Relaxed surfaces of TaMoB (Cmcm)

Miller indices refer to the conventional cell with roughly a = 3.3 Å, b = 15.0 Å, c = 3.2 Å. A slab's termination, or an adsorbate's site, needn't be the most stable one. Unless it was free, the lattice is the bulk crystal's, which may come from another functional.

A (111) slab (8 B, 8 Mo and 8 Ta atoms), relaxed in RPBE:
24
Lattice="4.5721 0 0 -1.1756 7.5951 0 0 0 22.6495" pbc="T T F"
B 4.108 0.152 7.546
Ta 1.794 0.831 7.71
Mo 4.123 2.544 7.87
Mo 1.847 3.998 8.078
B 1.864 6.45 8.144
Ta -0.444 5.756 8.334
B 0.673 7.355 9.778
Ta 4.143 0.509 9.89
Mo 1.864 2.198 10.063
Mo -0.413 3.672 10.275
Ta 1.877 5.38 10.511
B -0.411 6.151 10.657
B 3.023 6.977 11.992
Ta 1.91 0.152 12.139
Mo 4.2 1.861 12.374
Mo 1.923 3.335 12.587
Ta -0.356 5.023 12.759
B 1.939 5.772 12.872
Ta 3.056 7.372 14.316
B 0.747 6.677 14.506
Mo 1.941 1.534 14.571
Mo -0.335 2.989 14.779
Ta 1.993 4.701 14.939
B -0.32 5.381 15.104

A (111) slab with H2O added as an adsorbate (16 B, 2 H, 16 Mo, 1 O and 16 Ta atoms), relaxed in RPBE with the first 24 atoms held:
51
Lattice="3.3965 7.5951 0 -9.1441 0 0 0 0 22.6495" pbc="T T F"
B -5.036 0.152 6.296
B -0.464 0.152 6.296
Ta -7.35 0.831 6.46
Ta -2.778 0.831 6.46
Mo -5.021 2.544 6.62
Mo -0.449 2.544 6.62
Mo -7.297 3.998 6.828
Mo -2.725 3.998 6.828
B -2.708 6.45 6.894
B 1.864 6.45 6.894
Ta -5.016 5.756 7.084
Ta -0.444 5.756 7.084
B -3.899 7.355 8.528
B 0.673 7.355 8.528
Ta -5.001 0.509 8.64
Ta -0.429 0.509 8.64
Mo -7.28 2.198 8.813
Mo -2.708 2.198 8.813
Mo -4.985 3.672 9.025
Mo -0.413 3.672 9.025
Ta -2.695 5.38 9.261
Ta 1.877 5.38 9.261
B -4.983 6.151 9.407
B -0.411 6.151 9.407
B -1.546 6.974 10.739
B 3.024 6.974 10.742
Ta -7.231 0.154 10.886
Ta -2.66 0.152 10.886
Mo -4.941 1.865 11.122
Mo -0.37 1.863 11.122
Mo -7.218 3.327 11.334
Mo -2.648 3.334 11.332
Ta -4.935 5.025 11.52
Ta -0.346 5.02 11.513
B -2.633 5.774 11.619
B 1.934 5.776 11.642
Ta -1.512 7.38 13.058
Ta 3.063 7.387 13.057
B -3.813 6.683 13.241
B 0.758 6.664 13.206
Mo -7.199 1.547 13.309
Mo -2.628 1.535 13.322
Mo -4.901 2.996 13.524
Mo -0.339 2.986 13.519
Ta -2.58 4.696 13.684
Ta 2.002 4.722 13.764
B -0.335 5.388 13.839
B -4.875 5.398 13.857
O 1.816 4.976 16.101
H 0.914 5.333 16.224
H 2.431 5.692 16.346

A (111) slab with NH3 added as an adsorbate (16 B, 3 H, 16 Mo, 1 N and 16 Ta atoms), relaxed in RPBE with the first 24 atoms held:
52
Lattice="3.3965 7.5951 0 -9.1441 0 0 0 0 22.6495" pbc="T T F"
B -5.036 0.152 6.296
B -0.464 0.152 6.296
Ta -7.35 0.831 6.46
Ta -2.778 0.831 6.46
Mo -5.021 2.544 6.62
Mo -0.449 2.544 6.62
Mo -7.297 3.998 6.828
Mo -2.725 3.998 6.828
B -2.708 6.45 6.894
B 1.864 6.45 6.894
Ta -5.016 5.756 7.084
Ta -0.444 5.756 7.084
B -3.899 7.355 8.528
B 0.673 7.355 8.528
Ta -5.001 0.509 8.64
Ta -0.429 0.509 8.64
Mo -7.28 2.198 8.813
Mo -2.708 2.198 8.813
Mo -4.985 3.672 9.025
Mo -0.413 3.672 9.025
Ta -2.695 5.38 9.261
Ta 1.877 5.38 9.261
B -4.983 6.151 9.407
B -0.411 6.151 9.407
B -1.546 6.974 10.74
B 3.023 6.974 10.744
Ta -7.232 0.154 10.884
Ta -2.659 0.151 10.889
Mo -4.942 1.864 11.123
Mo -0.369 1.861 11.123
Mo -7.218 3.325 11.336
Mo -2.648 3.334 11.331
Ta -4.936 5.024 11.519
Ta -0.345 5.02 11.512
B -2.633 5.775 11.619
B 1.935 5.777 11.644
Ta -1.511 7.381 13.059
Ta 3.062 7.387 13.062
B -3.811 6.681 13.235
B 0.756 6.665 13.216
Mo -2.629 1.536 13.326
Mo -7.2 1.551 13.313
Mo -4.902 2.996 13.523
Mo -0.337 2.988 13.516
Ta -2.581 4.694 13.683
Ta 2.001 4.725 13.785
B -0.339 5.388 13.84
B -4.87 5.395 13.851
N 1.887 4.867 16.135
H 1.211 5.587 16.403
H 1.581 3.984 16.548
H -6.347 5.11 16.529

A (111) slab with NH3 added as an adsorbate (16 B, 3 H, 16 Mo, 1 N and 16 Ta atoms), relaxed in RPBE with the first 24 atoms held:
52
Lattice="3.3965 7.5951 0 -9.1441 0 0 0 0 22.6495" pbc="T T F"
B -5.036 0.152 6.296
B -0.464 0.152 6.296
Ta -7.35 0.831 6.46
Ta -2.778 0.831 6.46
Mo -5.021 2.544 6.62
Mo -0.449 2.544 6.62
Mo -7.297 3.998 6.828
Mo -2.725 3.998 6.828
B -2.708 6.45 6.894
B 1.864 6.45 6.894
Ta -5.016 5.756 7.084
Ta -0.444 5.756 7.084
B -3.899 7.355 8.528
B 0.673 7.355 8.528
Ta -5.001 0.509 8.64
Ta -0.429 0.509 8.64
Mo -7.28 2.198 8.813
Mo -2.708 2.198 8.813
Mo -4.985 3.672 9.025
Mo -0.413 3.672 9.025
Ta -2.695 5.38 9.261
Ta 1.877 5.38 9.261
B -4.983 6.151 9.407
B -0.411 6.151 9.407
B -1.547 6.974 10.74
B 3.023 6.975 10.744
Ta -7.233 0.151 10.887
Ta -2.66 0.153 10.888
Mo -4.925 1.858 11.136
Mo -0.383 1.86 11.135
Mo -7.219 3.328 11.33
Mo -2.649 3.338 11.322
Ta -4.928 5.022 11.509
Ta -0.357 5.016 11.505
B -2.633 5.775 11.619
B 1.931 5.776 11.634
Ta -1.513 7.364 13.054
Ta 3.07 7.364 13.063
B 0.77 6.619 13.153
B -3.812 6.668 13.246
Mo -7.197 1.539 13.327
Mo -2.617 1.493 13.454
Mo -4.904 2.986 13.525
Mo -0.332 2.974 13.527
Ta -2.577 4.686 13.675
Ta 2.003 4.672 13.687
B -0.313 5.363 13.842
B -4.887 5.376 13.856
N -2.695 0.948 15.745
H 0.508 7.545 15.861
H -1.794 1.154 16.181
H -3.416 1.473 16.243

A (101) slab (16 B, 16 Mo and 16 Ta atoms), relaxed in RPBE:
48
Lattice="4.5721 0 0 0 15.0172 0 0 0 22.8978" pbc="T T F"
B 0.596 0.632 7.545
Mo 0.582 3.019 7.541
Mo 2.868 4.49 7.541
B 2.882 6.877 7.545
Ta 2.902 1.33 7.613
Ta 0.616 6.179 7.613
B 3.953 8.066 8.331
B 1.667 14.46 8.331
Ta 1.686 8.742 8.604
Mo 3.956 10.531 8.579
Mo 1.67 11.995 8.579
Ta 3.972 13.784 8.604
B 2.85 0.55 9.806
Ta 0.56 1.318 9.81
Mo 2.844 3.006 9.784
Mo 0.558 4.503 9.784
Ta 2.846 6.191 9.81
B 0.564 6.958 9.806
B 1.649 8.017 10.847
Ta 3.931 8.799 10.811
Mo 1.643 10.524 10.775
Mo 3.929 12.002 10.775
Ta 1.645 13.727 10.811
B 3.935 14.509 10.847
B 0.507 0.509 12.051
Ta 2.797 1.29 12.087
Mo 0.513 3.016 12.123
Mo 2.799 4.493 12.123
Ta 0.511 6.219 12.087
B 2.793 7 12.051
B 3.878 8.059 13.092
Ta 1.596 8.827 13.088
Mo 3.883 10.515 13.114
Mo 1.597 12.011 13.114
Ta 3.882 13.699 13.088
B 1.592 14.467 13.092
Ta 0.469 1.233 14.294
Mo 2.772 3.022 14.319
Mo 0.486 4.486 14.319
Ta 2.755 6.275 14.294
B 2.775 0.557 14.567
B 0.489 6.952 14.567
Ta 3.826 8.839 15.284
Ta 1.54 13.687 15.284
B 1.56 8.14 15.353
Mo 1.573 10.527 15.357
Mo 3.859 11.999 15.357
B 3.846 14.386 15.353

A (101) slab with H2O added as an adsorbate (32 B, 2 H, 32 Mo, 1 O and 32 Ta atoms), relaxed in RPBE with the first 48 atoms held:
99
Lattice="9.1441 0 0 0 15.0172 0 0 0 22.8978" pbc="T T F"
B 0.596 0.632 6.295
B 5.168 0.632 6.295
Mo 0.582 3.019 6.291
Mo 5.154 3.019 6.291
Mo 2.868 4.49 6.291
Mo 7.44 4.49 6.291
B 2.882 6.877 6.295
B 7.454 6.877 6.295
Ta 2.902 1.33 6.363
Ta 7.474 1.33 6.363
Ta 0.616 6.179 6.363
Ta 5.188 6.179 6.363
B 3.953 8.066 7.081
B 8.525 8.066 7.081
B 1.667 14.46 7.081
B 6.239 14.46 7.081
Mo 3.956 10.531 7.329
Mo 8.528 10.531 7.329
Mo 1.67 11.995 7.329
Mo 6.242 11.995 7.329
Ta 1.686 8.742 7.354
Ta 6.258 8.742 7.354
Ta 3.972 13.784 7.354
Ta 8.544 13.784 7.354
Mo 2.844 3.006 8.534
Mo 7.417 3.006 8.534
Mo 0.558 4.503 8.534
Mo 5.13 4.503 8.534
B 2.85 0.55 8.556
B 7.422 0.55 8.556
Ta 0.56 1.318 8.56
Ta 5.132 1.318 8.56
Ta 2.846 6.191 8.56
Ta 7.418 6.191 8.56
B 0.564 6.958 8.556
B 5.136 6.958 8.556
Mo 1.643 10.524 9.525
Mo 6.215 10.524 9.525
Mo 3.929 12.002 9.525
Mo 8.501 12.002 9.525
B 1.649 8.017 9.597
B 6.221 8.017 9.597
Ta 3.931 8.799 9.561
Ta 8.503 8.799 9.561
Ta 1.645 13.727 9.561
Ta 6.217 13.727 9.561
B 3.935 14.509 9.597
B 8.507 14.509 9.597
B 0.506 0.506 10.8
B 5.078 0.506 10.799
Ta 2.796 1.29 10.835
Ta 7.368 1.287 10.834
Ta 0.508 6.219 10.834
Ta 5.081 6.218 10.831
B 2.79 7.005 10.798
B 7.366 7.005 10.8
Mo 0.511 3.016 10.872
Mo 5.083 3.015 10.872
Mo 2.798 4.492 10.869
Mo 7.37 4.493 10.869
B 3.878 8.057 11.839
Ta 1.586 8.83 11.84
Ta 6.176 8.825 11.843
Ta 3.881 13.701 11.834
Ta 8.452 13.699 11.836
B 1.591 14.468 11.839
B 6.162 14.467 11.839
B 8.453 8.054 11.863
Mo 3.882 10.515 11.86
Mo 8.451 10.52 11.858
Mo 1.595 12.01 11.858
Mo 6.167 12.01 11.859
Ta 0.467 1.232 13.041
Ta 5.042 1.232 13.04
Ta 2.752 6.272 13.032
Ta 7.317 6.263 13.031
Mo 2.77 3.024 13.066
Mo 7.344 3.024 13.068
Mo 0.479 4.483 13.065
Mo 5.052 4.482 13.066
B 2.772 0.558 13.317
B 7.345 0.561 13.326
B 0.478 6.967 13.274
B 5.048 6.952 13.3
Ta 3.824 8.844 14.029
Ta 1.543 13.685 14.03
Ta 6.11 13.685 14.031
B 1.573 8.131 14.088
B 6.111 8.127 14.101
Ta 8.389 8.802 14.113
Mo 1.57 10.532 14.089
Mo 6.142 10.524 14.095
Mo 3.854 12.001 14.105
Mo 8.425 11.989 14.088
B 3.843 14.389 14.102
B 8.417 14.387 14.101
O 8.526 8.214 16.369
H 0.248 7.779 16.49
H 7.842 7.547 16.561

A (101) slab with NH3 added as an adsorbate (32 B, 3 H, 32 Mo, 1 N and 32 Ta atoms), relaxed in RPBE with the first 48 atoms held:
100
Lattice="9.1441 0 0 0 15.0172 0 0 0 22.8978" pbc="T T F"
B 0.596 0.632 6.295
B 5.168 0.632 6.295
Mo 0.582 3.019 6.291
Mo 5.154 3.019 6.291
Mo 2.868 4.49 6.291
Mo 7.44 4.49 6.291
B 2.882 6.877 6.295
B 7.454 6.877 6.295
Ta 2.902 1.33 6.363
Ta 7.474 1.33 6.363
Ta 0.616 6.179 6.363
Ta 5.188 6.179 6.363
B 3.953 8.066 7.081
B 8.525 8.066 7.081
B 1.667 14.46 7.081
B 6.239 14.46 7.081
Mo 3.956 10.531 7.329
Mo 8.528 10.531 7.329
Mo 1.67 11.995 7.329
Mo 6.242 11.995 7.329
Ta 1.686 8.742 7.354
Ta 6.258 8.742 7.354
Ta 3.972 13.784 7.354
Ta 8.544 13.784 7.354
Mo 2.844 3.006 8.534
Mo 7.417 3.006 8.534
Mo 0.558 4.503 8.534
Mo 5.13 4.503 8.534
B 2.85 0.55 8.556
B 7.422 0.55 8.556
Ta 0.56 1.318 8.56
Ta 5.132 1.318 8.56
Ta 2.846 6.191 8.56
Ta 7.418 6.191 8.56
B 0.564 6.958 8.556
B 5.136 6.958 8.556
Mo 1.643 10.524 9.525
Mo 6.215 10.524 9.525
Mo 3.929 12.002 9.525
Mo 8.501 12.002 9.525
B 1.649 8.017 9.597
B 6.221 8.017 9.597
Ta 3.931 8.799 9.561
Ta 8.503 8.799 9.561
Ta 1.645 13.727 9.561
Ta 6.217 13.727 9.561
B 3.935 14.509 9.597
B 8.507 14.509 9.597
B 0.507 0.506 10.799
B 5.078 0.506 10.8
Ta 2.796 1.287 10.835
Ta 7.368 1.29 10.835
Ta 0.509 6.218 10.83
Ta 5.08 6.219 10.836
B 2.795 7.005 10.801
B 7.362 7.005 10.798
Mo 0.511 3.015 10.872
Mo 5.083 3.016 10.872
Mo 2.798 4.493 10.87
Mo 7.37 4.492 10.869
B 8.45 8.057 11.838
Ta 1.605 8.826 11.842
Ta 6.157 8.831 11.838
Ta 3.88 13.699 11.836
Ta 8.453 13.701 11.834
B 1.59 14.466 11.839
B 6.164 14.468 11.84
B 3.882 8.054 11.865
Mo 3.879 10.521 11.858
Mo 8.454 10.515 11.859
Mo 1.596 12.01 11.859
Mo 6.166 12.01 11.859
Ta 0.47 1.231 13.04
Ta 5.038 1.232 13.042
Ta 2.744 6.264 13.034
Ta 7.323 6.273 13.032
Mo 2.771 3.024 13.068
Mo 7.342 3.024 13.067
Mo 0.479 4.481 13.066
Mo 5.052 4.483 13.067
B 2.773 0.56 13.327
B 7.342 0.554 13.314
B 0.475 6.955 13.294
B 5.05 6.966 13.281
Ta 8.397 8.847 14.028
Ta 1.539 13.683 14.031
Ta 6.114 13.683 14.03
B 1.535 8.13 14.095
B 6.148 8.131 14.086
Ta 3.819 8.798 14.136
Mo 1.572 10.525 14.093
Mo 6.142 10.531 14.087
Mo 3.853 11.985 14.093
Mo 8.427 12.001 14.108
B 3.845 14.386 14.102
B 8.415 14.387 14.103
N 3.911 8.269 16.423
H 4.572 7.506 16.587
H 2.996 7.987 16.778
H 4.229 9.074 16.967

A (101) slab with NH3 added as an adsorbate (32 B, 3 H, 32 Mo, 1 N and 32 Ta atoms), relaxed in RPBE with the first 48 atoms held:
100
Lattice="9.1441 0 0 0 15.0172 0 0 0 22.8978" pbc="T T F"
B 0.596 0.632 6.295
B 5.168 0.632 6.295
Mo 0.582 3.019 6.291
Mo 5.154 3.019 6.291
Mo 2.868 4.49 6.291
Mo 7.44 4.49 6.291
B 2.882 6.877 6.295
B 7.454 6.877 6.295
Ta 2.902 1.33 6.363
Ta 7.474 1.33 6.363
Ta 0.616 6.179 6.363
Ta 5.188 6.179 6.363
B 3.953 8.066 7.081
B 8.525 8.066 7.081
B 1.667 14.46 7.081
B 6.239 14.46 7.081
Mo 3.956 10.531 7.329
Mo 8.528 10.531 7.329
Mo 1.67 11.995 7.329
Mo 6.242 11.995 7.329
Ta 1.686 8.742 7.354
Ta 6.258 8.742 7.354
Ta 3.972 13.784 7.354
Ta 8.544 13.784 7.354
Mo 2.844 3.006 8.534
Mo 7.417 3.006 8.534
Mo 0.558 4.503 8.534
Mo 5.13 4.503 8.534
B 2.85 0.55 8.556
B 7.422 0.55 8.556
Ta 0.56 1.318 8.56
Ta 5.132 1.318 8.56
Ta 2.846 6.191 8.56
Ta 7.418 6.191 8.56
B 0.564 6.958 8.556
B 5.136 6.958 8.556
Mo 1.643 10.524 9.525
Mo 6.215 10.524 9.525
Mo 3.929 12.002 9.525
Mo 8.501 12.002 9.525
B 1.649 8.017 9.597
B 6.221 8.017 9.597
Ta 3.931 8.799 9.561
Ta 8.503 8.799 9.561
Ta 1.645 13.727 9.561
Ta 6.217 13.727 9.561
B 3.935 14.509 9.597
B 8.507 14.509 9.597
B 0.505 0.504 10.797
B 5.078 0.508 10.799
Ta 2.794 1.289 10.835
Ta 7.37 1.29 10.834
Mo 0.513 3.007 10.846
Ta 0.51 6.217 10.837
Ta 5.081 6.217 10.833
B 2.792 7.004 10.798
B 7.367 7.001 10.8
Mo 5.084 3.019 10.865
Mo 2.779 4.494 10.879
Mo 7.386 4.491 10.879
B 3.879 8.058 11.842
Ta 1.597 8.832 11.836
Ta 6.168 8.827 11.836
Ta 3.879 13.704 11.837
Ta 8.45 13.701 11.836
B 1.585 14.463 11.834
B 6.16 14.468 11.837
B 8.459 8.049 11.852
Mo 3.882 10.519 11.862
Mo 8.453 10.517 11.864
Mo 1.595 12.013 11.863
Mo 6.166 12.013 11.862
Ta 0.472 1.239 13.031
Ta 5.042 1.235 13.044
Ta 2.751 6.285 13.03
Ta 7.318 6.28 13.034
Mo 2.776 3.024 13.053
Mo 7.34 3.025 13.056
Mo 5.053 4.477 13.069
Mo 0.475 4.501 13.198
B 0.469 7.011 13.239
B 2.779 0.58 13.342
B 7.347 0.572 13.328
B 5.049 6.962 13.303
Ta 3.823 8.847 14.033
Ta 8.387 8.862 14.034
Ta 1.542 13.693 14.028
Ta 6.114 13.692 14.031
B 6.128 8.139 14.103
B 1.551 8.152 14.101
Mo 1.569 10.54 14.108
Mo 6.137 10.535 14.106
Mo 3.856 12.006 14.107
Mo 8.429 12.006 14.109
B 3.844 14.394 14.106
B 8.415 14.392 14.1
N 0.517 4.684 15.547
H 0.721 5.65 15.817
H 8.755 4.428 15.944
H 1.222 4.08 15.972
